Relaxed structures from a DFT study of O on C's site next to O on C's site in SiC (P63mc); 4H polytype, on the C site with 4 Si at 1.88 to 1.90 Å

They can include metastable forms, forms that only their symmetry keeps from distorting, and reference structures, such as a clean host or a free molecule. Many lattices were held, and may come from another functional. Learned potentials proposed many of the starting structures, and made any amorphous part.

A supercell with the defect (78 C, 2 O and 80 Si atoms, charge +2), relaxed in r2SCAN:
160
Lattice="-6.1558 10.6622 0 7.6948 -2.6655 -10.0772 -12.3116 -5.3311 0" pbc="T T T"
Si -6.138 -5.351 -10.073
Si 0.037 -5.271 -10.073
Si -1.544 -2.652 -10.074
Si 1.555 -2.655 -10.073
Si 4.644 -2.668 -10.072
Si -4.653 -2.626 -10.074
Si 0.007 -0.022 -10.07
Si 3.079 -0.024 -10.071
Si -10.73 2.636 -10.063
Si 1.498 2.598 -10.063
Si 4.574 2.585 -10.075
Si -1.514 2.678 -10.069
Si 0.041 5.317 -10.06
Si -3.042 5.359 -10.074
Si -6.885 -0.18 -9.944
Si 3.057 5.099 -9.909
C -6.152 -5.332 -8.186
C -3.081 -5.327 -8.195
C -7.711 -2.67 -8.182
C -4.635 -2.653 -8.197
C -1.547 -2.661 -8.19
C 1.543 -2.665 -8.183
C 4.625 -2.666 -8.182
C -6.224 0.022 -8.213
C -3.114 0.025 -8.229
C -0.011 -0.008 -8.184
C 3.075 -0.005 -8.181
C -7.697 2.636 -8.245
C -4.616 2.646 -8.231
C 1.517 2.647 -8.171
C -10.765 2.663 -8.182
C -1.539 2.666 -8.185
C -6.154 5.339 -8.192
C -3.076 5.335 -8.188
C -0.009 5.325 -8.174
C -9.31 -0.047 -8.06
Si -4.616 -6.22 -7.558
Si -6.164 -3.555 -7.556
Si -3.085 -3.545 -7.561
Si -4.653 -0.875 -7.597
Si -1.551 -0.888 -7.564
Si 4.62 -0.889 -7.558
Si -9.253 1.757 -7.551
Si -6.166 1.779 -7.573
Si -3.074 1.787 -7.559
Si -7.699 4.449 -7.576
Si -4.615 4.451 -7.57
Si -3.072 7.114 -7.551
Si 0.003 7.104 -7.553
Si 0.004 -3.542 -7.547
Si -7.747 -0.907 -7.49
Si 1.535 -0.893 -7.549
Si -0.01 1.763 -7.541
Si 3.062 1.77 -7.549
Si -1.545 4.444 -7.549
Si 1.482 4.413 -7.493
C -7.686 -6.213 -5.658
C -9.234 -3.541 -5.658
C -6.152 -3.547 -5.659
C -3.071 -3.546 -5.666
C -4.625 -0.874 -5.692
C -1.546 -0.884 -5.67
C -12.297 1.776 -5.655
C -9.225 1.781 -5.658
C -6.154 1.784 -5.682
C -3.079 1.781 -5.671
C -10.765 4.448 -5.662
C -7.691 4.44 -5.683
C -4.614 4.439 -5.678
C -1.541 4.442 -5.656
C -10.796 -0.899 -5.614
C -7.695 -0.889 -5.626
C 1.545 -0.887 -5.65
C -0.003 1.769 -5.65
C -6.138 7.117 -5.644
C -3.06 7.112 -5.645
Si -9.227 -5.312 -5.062
Si -6.144 -5.322 -5.05
Si -4.608 -2.65 -5.051
Si -13.823 2.672 -5.051
Si -7.69 -2.662 -5.029
Si -1.528 -2.658 -5.033
Si -9.244 0 -5.026
Si -6.151 0.01 -5.038
Si -3.081 0.005 -5.046
Si -0.001 -0.004 -5.033
Si -10.76 2.673 -5.047
Si -7.686 2.669 -5.044
Si -4.614 2.667 -5.044
Si -1.538 2.664 -5.035
Si 1.531 2.66 -5.02
Si -9.223 5.339 -5.05
Si -6.149 5.33 -5.046
Si -3.077 5.326 -5.039
Si -0.011 5.33 -5.019
Si -4.59 8.003 -5.019
C -9.208 -5.287 -3.169
C -4.594 -2.647 -3.158
C -6.144 0.015 -3.152
C -3.065 0.004 -3.155
C -7.681 2.669 -3.157
C -4.608 2.666 -3.155
C -9.213 5.34 -3.158
C -6.145 5.331 -3.159
C -3.076 5.327 -3.151
C -10.768 -2.66 -3.136
C -7.678 -2.642 -3.146
C -12.321 0.012 -3.13
C -9.235 0.012 -3.141
C 0.017 -0.01 -3.139
C -13.794 2.685 -3.121
C -10.752 2.679 -3.137
C -1.53 2.661 -3.147
C -12.288 5.35 -3.137
C -7.657 8.004 -3.139
C -4.543 8.012 -3.079
Si -15.299 3.627 -2.623
Si -12.251 3.59 -2.575
Si -10.768 -4.431 -2.531
Si -7.665 -4.399 -2.538
Si -12.312 -1.773 -2.515
Si -9.228 -1.765 -2.519
Si -6.132 -1.755 -2.523
Si -3.046 -1.768 -2.519
Si -13.865 0.889 -2.517
Si -10.775 0.894 -2.523
Si -7.687 0.894 -2.519
Si -4.601 0.892 -2.518
Si -1.523 0.883 -2.516
Si -6.143 3.549 -2.519
Si -3.068 3.542 -2.521
Si -9.199 3.568 -2.528
Si -10.733 6.247 -2.533
Si -7.672 6.224 -2.52
Si -4.61 6.197 -2.5
Si -6.11 8.881 -2.485
O -14.86 3.929 -0.904
O -12.054 3.721 -0.741
C -10.731 -4.457 -0.638
C -12.313 -1.755 -0.622
C -9.228 -1.763 -0.624
C -6.121 -1.753 -0.628
C -13.926 0.917 -0.635
C -10.808 0.936 -0.63
C -7.698 0.881 -0.624
C -4.597 0.879 -0.622
C -1.495 0.866 -0.62
C -6.165 3.508 -0.622
C -3.067 3.505 -0.625
C -9.213 3.567 -0.63
C -4.679 6.079 -0.618
C -10.734 6.243 -0.634
C -7.683 6.212 -0.622
C -13.778 6.277 -0.639
C -6.051 8.844 -0.586
C -9.186 8.887 -0.622
Si -10.767 -2.646 -0.001
Si -10.705 2.68 -0.008
Si -12.249 5.42 -0.009
Si -15.309 5.467 -0.025
